Relaxed surfaces of BeGeAs2 (Pca21)

Miller indices refer to the conventional cell with roughly a = 6.6 Å, b = 7.6 Å, c = 12.5 Å. A slab's termination, or an adsorbate's site, needn't be the most stable one. Unless it was free, the lattice is the bulk crystal's, which may come from another functional.

A (010) slab (32 As, 16 Be and 16 Ge atoms), relaxed in r2SCAN:
64
Lattice="6.6168 0 0 0 12.5434 0 0 0 27.4447" pbc="T T F"
As 1.889 0.803 6.8
As 1.42 7.075 6.8
As 3.806 3.896 6.943
As 6.119 10.168 6.943
Be 1.868 2.886 7.449
Be 1.44 9.157 7.449
Ge 3.421 6.162 7.527
Ge 6.504 12.434 7.527
Be 2.722 0.041 8.836
As 0.605 4.03 8.837
Be 0.586 6.313 8.836
As 2.704 10.301 8.837
Ge 4.956 3.175 8.957
Ge 4.969 9.447 8.957
As 4.873 0.745 9.065
As 5.052 7.017 9.065
As 1.609 0.729 10.715
As 1.699 7.001 10.715
Be 6.077 0.033 10.89
Ge 1.66 3.159 10.865
Be 3.848 6.305 10.89
Ge 1.648 9.431 10.865
As 3.924 4.033 10.992
As 6.001 10.305 10.992
As 5.033 0.922 12.676
As 4.893 7.194 12.676
Ge 2.761 0.039 12.751
Be 4.964 3.167 12.783
Ge 0.547 6.31 12.751
Be 4.961 9.438 12.783
As 0.488 3.864 12.87
As 2.82 10.136 12.87
As 3.797 3.864 14.575
As 6.129 10.136 14.575
Ge 6.07 0.039 14.694
Be 1.656 3.167 14.662
Ge 3.855 6.31 14.694
Be 1.653 9.438 14.662
As 1.724 0.922 14.769
As 1.584 7.194 14.769
As 0.615 4.033 16.452
As 2.693 10.305 16.452
Be 2.768 0.033 16.555
Ge 4.968 3.159 16.58
Be 0.54 6.305 16.555
Ge 4.957 9.431 16.58
As 4.917 0.729 16.729
As 5.008 7.001 16.729
As 1.565 0.745 18.379
As 1.744 7.017 18.379
Ge 1.647 3.175 18.488
Ge 1.661 9.447 18.488
Be 6.03 0.041 18.609
As 3.913 4.03 18.608
Be 3.895 6.313 18.609
As 6.012 10.301 18.608
Ge 0.113 6.162 19.918
Ge 3.195 12.434 19.918
Be 5.177 2.886 19.996
Be 4.748 9.157 19.996
As 0.498 3.896 20.502
As 2.81 10.168 20.502
As 5.197 0.803 20.644
As 4.728 7.075 20.644

A (110) slab (48 As, 24 Be and 24 Ge atoms), relaxed in r2SCAN:
96
Lattice="10.0912 0 0 0 12.5434 0 0 0 28.4434" pbc="T T F"
As 6.887 2.256 6.854
As 8.841 5.42 7.08
As 9.117 11.74 7.099
Be 7.186 0.185 7.42
As 1.025 8.623 7.643
Be 8.627 3.277 7.683
Be 9.131 9.671 7.755
As 3.16 2.302 7.951
Ge 0.619 6.364 8.193
As 5.183 5.557 8.392
Ge 5.397 3.117 8.521
As 5.383 11.883 8.451
Be 3.362 0.23 8.62
Ge 7.44 6.154 8.982
As 7.644 8.624 9.007
Ge 5.483 9.549 8.972
Ge 9.669 12.494 9.29
As 9.612 2.398 9.427
Ge 1.818 3.045 9.809
Ge 1.766 9.408 9.821
As 1.862 11.828 9.9
As 1.872 5.481 10.003
Be 4.025 6.184 10.206
As 3.944 8.459 10.392
Ge 6.14 0.031 10.749
As 6.121 2.465 10.798
Be 8.254 3.102 11.098
As 8.387 5.352 11.099
Be 8.265 9.413 11.114
As 8.337 11.645 11.189
Be 0.328 6.245 11.511
As 0.217 8.521 11.479
As 2.618 2.239 11.972
Be 2.489 12.518 11.967
As 4.626 5.34 12.212
As 4.537 11.634 12.332
Be 4.659 3.097 12.365
Be 4.691 9.399 12.372
As 6.795 8.677 12.647
Ge 6.829 6.226 12.742
As 8.933 2.246 13.064
Be 8.973 12.522 13.172
As 1.002 11.822 13.489
Ge 1.045 3.118 13.59
As 0.919 5.549 13.578
Ge 1.036 9.396 13.596
Ge 3.217 6.236 13.989
As 3.323 8.682 14.006
As 5.258 2.411 14.437
Ge 5.364 12.507 14.454
Ge 7.545 3.125 14.847
Ge 7.535 9.389 14.854
As 7.662 11.82 14.866
As 7.578 5.55 14.954
Be 9.699 6.25 15.271
As 9.739 8.518 15.379
Ge 1.752 12.498 15.701
As 1.786 2.405 15.796
Be 3.89 3.127 16.072
As 4.044 5.363 16.112
Be 3.922 9.369 16.078
As 3.955 11.612 16.231
Be 6.092 6.246 16.477
As 5.962 8.511 16.471
Be 8.252 12.516 16.932
As 8.364 2.249 16.965
Be 0.316 3.141 17.329
As 0.244 5.373 17.254
Be 0.326 9.374 17.346
As 0.194 11.624 17.344
As 2.46 8.737 17.645
Ge 2.44 6.303 17.695
As 4.637 2.187 18.051
Be 4.556 12.456 18.238
As 6.708 11.753 18.44
As 6.719 5.557 18.543
Ge 6.815 3.136 18.623
Ge 6.762 9.317 18.634
As 9.06 8.67 19.016
Ge 9.003 6.222 19.154
As 0.936 2.353 19.436
Ge 3.097 3.277 19.472
Ge 1.14 12.426 19.461
Be 5.219 6.502 19.823
Ge 3.184 9.389 19.922
As 3.197 5.612 19.993
As 3.397 11.829 20.052
Ge 7.962 0.092 20.25
As 5.42 8.573 20.492
Be 9.541 3.399 20.688
As 7.556 2.352 20.801
Be 10.045 9.549 20.76
Be 1.394 6.457 21.023
As 9.555 5.469 21.344
As 9.831 11.692 21.364
As 1.694 8.528 21.59

A (100) slab (32 As, 16 Be and 16 Ge atoms), relaxed in r2SCAN:
64
Lattice="7.6191 0 0 0 12.5434 0 0 0 26.1594" pbc="T T F"
As 1.067 8.596 6.807
As 4.738 8.725 6.953
Be 0.963 6.583 7.511
Ge 4.871 6.51 7.552
Ge 6.702 2.938 7.686
As 6.787 11.868 7.909
As 2.786 5.372 8.032
Be 2.802 9.349 7.992
Ge 6.828 9.443 8.055
As 6.846 5.407 8.222
As 2.75 11.487 8.486
Be 2.928 3.23 8.619
As 1.034 2.256 9.137
Be 0.932 12.524 9.202
Ge 4.828 12.479 9.192
As 4.816 2.383 9.254
Be 6.657 6.288 10.332
As 2.963 8.766 10.253
Ge 2.851 6.284 10.355
As 6.566 8.546 10.35
Ge 0.959 3.114 11.404
Be 4.767 3.113 11.396
As 4.878 5.369 11.364
Ge 0.928 9.405 11.428
Be 4.791 9.404 11.423
As 0.84 11.83 11.374
As 0.824 5.549 11.502
As 4.89 11.629 11.513
Be 6.66 0.013 12.539
As 6.557 2.269 12.464
Ge 2.876 12.522 12.527
As 2.982 2.427 12.592
Ge 4.743 6.25 13.633
Be 0.959 6.285 13.62
As 4.637 8.699 13.568
As 1.062 8.54 13.696
As 2.729 5.357 14.646
Be 2.828 3.133 14.736
Ge 6.691 3.133 14.731
As 6.795 11.821 14.658
As 6.779 5.558 14.786
Be 2.852 9.385 14.763
Ge 6.66 9.386 14.755
As 2.741 11.64 14.795
Be 0.962 0.017 15.828
Ge 4.768 0.013 15.804
As 1.053 2.275 15.809
As 4.656 2.495 15.906
As 2.803 8.655 16.905
Ge 2.791 6.207 16.967
Be 6.687 6.252 16.958
As 6.585 8.528 17.023
Be 4.691 9.502 17.541
As 4.869 5.216 17.674
As 0.773 11.679 17.938
Ge 0.792 3.172 18.104
As 4.833 11.644 18.127
Be 4.817 3.077 18.167
As 0.832 5.597 18.25
Ge 0.917 9.209 18.473
Ge 2.748 0.238 18.607
Be 6.656 0.311 18.648
As 2.882 2.453 19.206
As 6.552 2.324 19.352

A (001) slab (16 As, 8 Be and 8 Ge atoms), relaxed in r2SCAN with the first 16 atoms held:
32
Lattice="6.6168 0 0 0 7.6191 0 0 0 24.1696" pbc="T T F"
As 5.033 2.748 10.058
As 1.725 4.872 10.058
As 1.597 0.84 10.253
As 4.906 6.779 10.253
Be 6.08 0.957 10.948
Ge 2.766 2.859 10.94
Ge 6.074 4.76 10.94
Be 2.771 6.662 10.948
As 6.01 1.059 13.222
As 2.701 6.56 13.222
As 2.821 2.963 13.388
As 6.13 4.656 13.388
Ge 1.656 0.953 14.097
Be 4.963 2.861 14.084
Be 1.655 4.758 14.084
Ge 4.964 6.666 14.097
As 3.887 1.003 6.786
As 0.579 6.616 6.786
As 0.472 2.974 7.44
As 3.78 4.645 7.44
Be 4.926 2.771 7.73
Be 1.618 4.848 7.73
Ge 1.685 0.914 7.791
Ge 4.993 6.705 7.791
As 4.932 2.854 16.361
As 1.623 4.765 16.361
As 1.667 0.905 16.538
As 4.975 6.714 16.538
Be 3.864 0.989 16.698
Be 0.555 6.63 16.698
Ge 0.497 2.881 17.501
Ge 3.805 4.739 17.501

A (320) slab (96 As, 48 Be and 48 Ge atoms), relaxed in r2SCAN:
192
Lattice="12.5434 0 0 0 26.4117 0 0 0 23.6754" pbc="T T F"
As 11.726 -0.001 6.805
As 5.422 0.209 6.806
As 11.677 6.381 6.844
As 5.652 13.297 6.829
As 11.896 19.766 6.82
As 5.504 20.047 6.799
As 2.253 2.165 6.931
As 8.579 4.437 6.877
As 5.446 6.601 6.881
As 8.489 10.822 6.91
As 11.83 12.929 6.85
As 8.631 17.523 6.946
As 2.227 22.141 6.881
As 8.646 24.304 6.938
As 2.364 15.488 6.997
As 2.38 8.831 7.065
Ge 3.158 19.981 7.273
Be 3.286 0.309 7.432
Be 9.558 6.319 7.447
Be 3.34 6.893 7.416
Ge 9.493 12.818 7.426
Be 9.637 26.283 7.44
Be 0.15 1.868 7.482
Be 6.502 4.769 7.453
Ge 0.159 8.34 7.53
Be 6.432 11.347 7.538
Ge 3.431 13.394 7.478
Ge 6.369 17.983 7.523
Ge 9.6 19.621 7.47
Be 0.143 21.738 7.517
Ge 6.388 24.589 7.534
Ge 0.123 15.002 7.596
As 11.817 3.407 8.842
As 2.242 5.57 8.832
As 8.68 7.817 8.833
Ge 12.465 25.443 8.847
Ge 6.258 1.156 8.947
Ge 3.074 3.27 8.875
Ge 9.366 3.409 8.869
Be 12.488 5.579 8.856
Ge 6.222 7.666 8.864
Be 3.083 9.839 8.947
As 5.33 9.955 8.861
Be 9.371 9.961 8.924
Be 12.532 12.085 8.946
Be 6.201 14.243 8.864
As 8.478 14.422 8.918
Be 9.334 16.512 8.932
Be 6.207 20.871 8.908
As 8.695 1.073 9
As 5.517 3.475 8.973
As 11.628 10.016 8.959
As 2.248 11.935 8.992
As 5.342 16.37 8.974
Be 3.096 16.488 8.957
Ge 12.521 18.736 8.962
Ge 3.055 23.133 8.973
As 11.813 23.067 9.006
Ge 9.397 23.194 8.966
As 2.381 25.453 8.965
As 11.57 16.479 9.119
As 2.411 18.615 9.1
As 8.466 20.934 9.079
As 5.489 23.017 9.093
As 11.793 13.288 10.73
As 8.65 17.682 10.741
As 5.335 19.889 10.74
As 2.23 15.474 10.78
Be 3.105 0.023 10.892
Be 9.397 0.058 10.886
Ge 12.515 2.245 10.883
Be 6.251 4.417 10.898
As 11.818 6.483 10.856
Ge 3.121 6.598 10.861
Ge 9.383 6.633 10.862
Ge 12.498 8.821 10.917
As 2.405 8.936 10.918
As 8.662 10.898 10.869
Ge 6.208 11.002 10.875
Ge 3.106 13.207 10.907
Ge 9.357 13.224 10.888
As 5.535 13.355 10.853
Be 12.495 15.422 10.931
Ge 6.203 17.627 10.91
Be 3.101 19.842 10.911
Be 9.365 19.817 10.881
As 11.608 19.957 10.866
As 2.226 21.901 10.9
Be 12.501 22.051 10.91
Be 6.243 24.242 10.901
As 8.516 24.38 10.895
As 5.354 26.32 10.858
As 2.424 2.177 10.98
As 8.528 4.364 10.976
As 5.552 6.576 10.966
As 11.644 26.377 10.972
As 8.696 1.176 12.695
As 5.372 3.387 12.704
Be 6.223 14.342 12.744
As 11.823 23.188 12.709
As 2.256 25.4 12.7
Ge 6.243 1.108 12.793
Be 3.126 3.294 12.789
Be 9.377 3.329 12.783
As 11.626 3.444 12.817
As 2.244 5.384 12.78
Be 12.515 5.522 12.774
Be 6.229 7.713 12.765
As 8.497 7.863 12.776
As 5.337 9.807 12.81
Be 3.094 9.947 12.795
Be 9.373 9.922 12.764
Ge 12.475 12.137 12.766
As 11.807 16.409 12.823
Ge 3.086 16.54 12.787
Ge 9.378 16.557 12.768
Ge 12.48 18.762 12.8
As 2.391 18.866 12.806
As 8.677 20.828 12.758
Ge 6.227 20.943 12.758
Ge 3.112 23.131 12.813
Ge 9.393 23.166 12.814
As 5.547 23.281 12.819
Be 12.522 25.347 12.777
As 11.607 9.875 12.936
As 2.379 12.082 12.934
As 8.501 14.29 12.895
As 5.522 16.476 12.945
As 11.761 6.747 14.582
As 2.195 8.829 14.596
As 8.682 11.149 14.575
As 5.299 13.285 14.556
Ge 12.53 2.196 14.729
As 2.423 2.279 14.675
As 8.653 4.311 14.71
Ge 3.126 6.57 14.709
Ge 9.326 6.631 14.703
As 5.541 6.697 14.669
Ge 6.25 11.028 14.714
Be 3.062 13.251 14.744
Be 9.368 13.276 14.719
As 11.614 13.394 14.701
Be 6.26 17.679 14.729
As 8.52 17.829 14.683
As 5.357 19.748 14.716
Be 9.355 19.925 14.728
As 11.788 26.289 14.702
Ge 9.346 0.083 14.801
Ge 6.193 4.321 14.828
Be 12.478 8.893 14.768
As 2.206 15.342 14.758
Be 12.473 15.521 14.812
Be 3.099 19.803 14.751
As 11.602 19.809 14.815
As 2.408 21.946 14.842
Ge 12.494 22.098 14.812
Be 6.216 24.185 14.819
As 8.513 24.194 14.843
Ge 3.094 26.355 14.806
As 5.545 26.357 14.834
Ge 0.116 5.174 16.142
Ge 6.394 14.762 16.079
Be 0.16 18.417 16.137
Ge 6.431 21.424 16.146
Be 6.422 1.484 16.193
Be 9.557 3.043 16.243
Be 3.365 3.481 16.235
Be 6.415 8.026 16.159
Ge 3.328 10.143 16.205
Ge 0.097 11.781 16.152
Ge 9.702 16.37 16.198
Ge 3.221 16.946 16.249
Be 3.286 23.445 16.228
Be 0.231 24.995 16.223
Be 9.612 22.871 16.259
Ge 9.429 9.783 16.403
As 8.652 20.933 16.611
As 8.524 1.188 16.744
As 2.375 5.46 16.738
As 2.36 12.241 16.73
As 8.636 14.276 16.678
As 8.498 7.623 16.794
As 11.924 16.467 16.846
As 5.559 16.835 16.825
As 2.217 18.942 16.765
As 11.718 23.163 16.794
As 5.405 23.382 16.831
As 2.307 25.327 16.799
As 11.694 3.144 16.869
As 5.454 3.354 16.871
As 11.776 9.717 16.876
As 5.624 9.998 16.856
